Relaxed crystal structures

RbEuTa2O7 (P4/mmm), relaxed in r2SCAN:
{"group": "P4/mmm", "cell": {"a": 3.854, "c": 11.191}, "sites": [["Rb", "1a", 0, 0, 0], ["Eu", "1b", 0, 0, 0.5], ["Ta", "2h", 0.5, 0.5, 0.2984], ["O", "1d", 0.5, 0.5, 0.5], ["O", "2h", 0.5, 0.5, 0.1388], ["O", "4i", 0, 0.5, 0.339]]}

RbEuO2 (R-3m), relaxed in r2SCAN:
{"group": "R-3m", "cell": {"a": 3.582, "c": 19.408}, "sites": [["Eu", "3a", 0, 0, 0], ["Rb", "3b", 0, 0, 0.5], ["O", "6c", 0, 0, 0.2742]]}

Rb2LiEuCl6 (Fm-3m), relaxed in r2SCAN:
{"group": "Fm-3m", "cell": {"a": 10.432}, "sites": [["Eu", "4a", 0, 0, 0], ["Li", "4b", 0.5, 0.5, 0.5], ["Rb", "8c", 0.25, 0.25, 0.25], ["Cl", "24e", 0.2559, 0, 0]]}

RbEu(CO3)2 (R-3), relaxed in r2SCAN:
{"group": "R-3", "cell": {"a": 5.405, "c": 18.254}, "sites": [["Eu", "3a", 0, 0, 0], ["Rb", "3b", 0, 0, 0.5], ["C", "6c", 0, 0, 0.2618], ["O", "18f", 0.2673, 0.0808, 0.2612]]}

RbEuP2O7 (R3m), relaxed in r2SCAN:
{"group": "R3m", "cell": {"a": 5.715, "c": 20.206}, "sites": [["Eu", "3a", 0, 0, 0], ["Rb", "3a", 0, 0, 0.1897], ["P", "3a", 0, 0, 0.4204], ["P", "3a", 0, 0, 0.5787], ["O", "3a", 0, 0, 0.4996], ["O", "9b", 0.8521, 0.1479, 0.4009], ["O", "9b", 0.1479, 0.8521, 0.5977]]}

RbEuAs2O7 (R3m), relaxed in r2SCAN:
{"group": "R3m", "cell": {"a": 5.933, "c": 21.187}, "sites": [["Eu", "3a", 0, 0, 0], ["Rb", "3a", 0, 0, 0.1839], ["As", "3a", 0, 0, 0.4181], ["As", "3a", 0, 0, 0.5827], ["O", "3a", 0, 0, 0.5004], ["O", "9b", 0.843, 0.157, 0.3993], ["O", "9b", 0.1571, 0.8429, 0.6007]]}

RbEuAs2O7 (P1), relaxed in r2SCAN:
{"group": "P1", "cell": {"a": 5.801, "b": 5.735, "c": 7.68, "alpha": 111.03, "beta": 90.78, "gamma": 119.63}, "sites": [["Eu", "1a", 0, 0, 0], ["Rb", "1a", 0.1672, 0.3753, 0.5482], ["As", "1a", 0.4232, 0.8389, 0.2602], ["As", "1a", 0.5898, 0.1836, 0.7544], ["O", "1a", 0.5499, -0.0201, 0.5098], ["O", "1a", 0.304, 0.483, 0.1962], ["O", "1a", 0.7061, 1.0139, 0.1907], ["O", "1a", 0.1902, 0.9162, 0.2244], ["O", "1a", 0.6576, 0.5163, 0.7848], ["O", "1a", 0.2971, 0.9782, 0.804], ["O", "1a", 0.8623, 0.2007, 0.8453]]}

RbEuAs2O7 (R3), relaxed in r2SCAN:
{"group": "R3", "cell": {"a": 5.765, "c": 21.102}, "sites": [["Eu", "3a", 0, 0, 0], ["Rb", "3a", 0, 0, 0.1814], ["As", "3a", 0, 0, 0.4192], ["As", "3a", 0, 0, 0.5854], ["O", "3a", 0, 0, 0.5025], ["O", "9b", 0.3142, 0.224, 0.4006], ["O", "9b", 0.0515, 0.3026, 0.6043]]}

Rb3EuO3 (C2/m), relaxed in r2SCAN:
{"group": "C2/m", "cell": {"a": 7.801, "b": 12.23, "c": 7.182, "beta": 98.49}, "sites": [["Rb", "4g", 0, 0.2542, 0], ["Rb", "4h", 0, 0.1999, 0.5], ["Rb", "4i", 0.6445, 0, 0.3693], ["Eu", "4i", 0.1907, 0, 0.1376], ["O", "8j", 0.3207, 0.1408, 0.2676], ["O", "4i", 0.9097, 0, 0.1722]]}

RbEuV2O7 (R3), relaxed in r2SCAN:
{"group": "R3", "cell": {"a": 5.68, "c": 22.197}, "sites": [["Eu", "3a", 0, 0, 0], ["Rb", "3a", 0, 0, 0.1781], ["V", "3a", 0, 0, 0.4227], ["V", "3a", 0, 0, 0.5842], ["O", "3a", 0, 0, 0.5038], ["O", "9b", 0.3166, 0.2238, 0.3998], ["O", "9b", 0.0404, 0.3014, 0.6067]]}
